Relaxed crystal structures

KV(HPO3)2 (Cmc21), relaxed in r2SCAN+U:
{"group": "Cmc2_1", "cell": {"a": 5.318, "b": 9.311, "c": 12.187}, "sites": [["K", "4a", 0, 0.1646, 0], ["V", "4a", 0, 0.1683, 0.2954], ["H", "4a", 0, 0.1674, 0.5506], ["H", "4a", 0, 0.4984, 0.7386], ["P", "4a", 0, 0.1661, 0.6649], ["P", "4a", 0, 0.4978, 0.8527], ["O", "4a", 0, 0.0088, 0.6975], ["O", "4a", 0, 0.3472, 0.394], ["O", "8b", 0.2358, 0.4175, 0.8924], ["O", "8b", 0.2383, 0.2463, 0.6983]]}

K2V3O8 (P4bm), relaxed in HSE06:
{"group": "P4bm", "cell": {"a": 8.854, "c": 5.444}, "sites": [["K", "4c", 0.3301, 0.8301, 0], ["V", "2a", 0, 0, 0.5416], ["V", "4c", 0.1342, 0.6342, 0.5349], ["O", "8d", 0.3067, 0.5865, 0.646], ["O", "4c", 0.1316, 0.6316, 0.2378], ["O", "2b", 0, 0.5, 0.6515], ["O", "2a", 0, 0, 0.2511]]}

KV4O10 (Pma2), relaxed in r2SCAN+U:
{"group": "Pma2", "cell": {"a": 7.226, "b": 11.229, "c": 5.334}, "sites": [["K", "2a", 0, 0, 0.1206], ["V", "2c", 0.25, 0.1572, 0.616], ["V", "2c", 0.25, 0.8481, 0.6007], ["V", "4d", -0.0001, 0.3497, 0.3925], ["O", "2c", 0.25, 0.1464, 0.9158], ["O", "2c", 0.25, 0.854, 0.9005], ["O", "2c", 0.25, 0.9968, 0.5009], ["O", "4d", 0.9967, 0.1804, 0.5002], ["O", "4d", 0.0013, 0.3526, 0.0988], ["O", "2b", 0, 0.5, 0.497], ["O", "2c", 0.25, 0.3208, 0.4869], ["O", "2c", 0.25, 0.6799, 0.4822]]}

KV4O8(PO4)·4H2O (P2/c), relaxed in r2SCAN+U:
{"group": "P2/n", "cell": {"a": 10.772, "b": 5.917, "c": 10.468, "beta": 92.69}, "sites": [["K", "2e", 0.25, 0.775, 0.25], ["P", "2f", 0.75, 0.0169, 0.25], ["V", "4g", 0.4794, 0.2591, 0.3111], ["V", "4g", 0.1996, 0.2375, 0.4663], ["O", "4g", 0.4641, 0.5291, 0.3101], ["O", "4g", 0.1973, 0.5074, 0.4547], ["O", "4g", 0.342, 0.1484, 0.4024], ["O", "4g", 0.3978, 0.1309, 0.1581], ["O", "4g", 0.6318, 0.1592, 0.2359], ["O", "4g", 0.2565, 0.1329, 0.6301], ["O", "4g", 0.5782, 0.2201, 0.4809], ["O", "4g", 0.0291, 0.2398, 0.5707], ["H", "4g", 0.6092, 0.0709, 0.5129], ["H", "4g", 0.5477, 0.3037, 0.5543], ["H", "4g", 0.0005, 0.0974, 0.607], ["H", "4g", 0.9555, 0.3119, 0.532]]}

K3V2O6 (Cmmm), relaxed in HSE06:
{"group": "Cmmm", "cell": {"a": 5.285, "b": 22.367, "c": 5.286}, "sites": [["K", "2a", 0, 0, 0], ["K", "2c", 0.5, 0, 0.5], ["K", "4i", 0, 0.1879, 0], ["K", "4j", 0, 0.3121, 0.5], ["V", "4i", 0, 0.3912, 0], ["V", "4j", 0, 0.1071, 0.5], ["O", "4i", 0, 0.3172, 0], ["O", "4j", 0, 0.1812, 0.5], ["O", "16r", 0.2437, 0.0901, 0.2563]]}

KV2O5 (P4/n), relaxed in r2SCAN+U:
{"group": "P4/n", "origin": 2, "cell": {"a": 6.204, "c": 6.969}, "sites": [["K", "2a", 0.25, 0.75, 0], ["V", "2b", 0.25, 0.75, 0.5], ["V", "2c", 0.25, 0.25, 0.7209], ["O", "2c", 0.25, 0.25, 0.9538], ["O", "8g", 0.3196, 0.5427, 0.6494]]}

KVO(PO4) (P4/n), relaxed in r2SCAN+U:
{"group": "P4/n", "origin": 2, "cell": {"a": 5.985, "c": 6.853}, "sites": [["K", "2a", 0.25, 0.75, 0], ["P", "2b", 0.25, 0.75, 0.5], ["V", "2c", 0.25, 0.25, 0.7004], ["O", "2c", 0.25, 0.25, 0.9372], ["O", "8g", 0.3219, 0.5577, 0.6343]]}
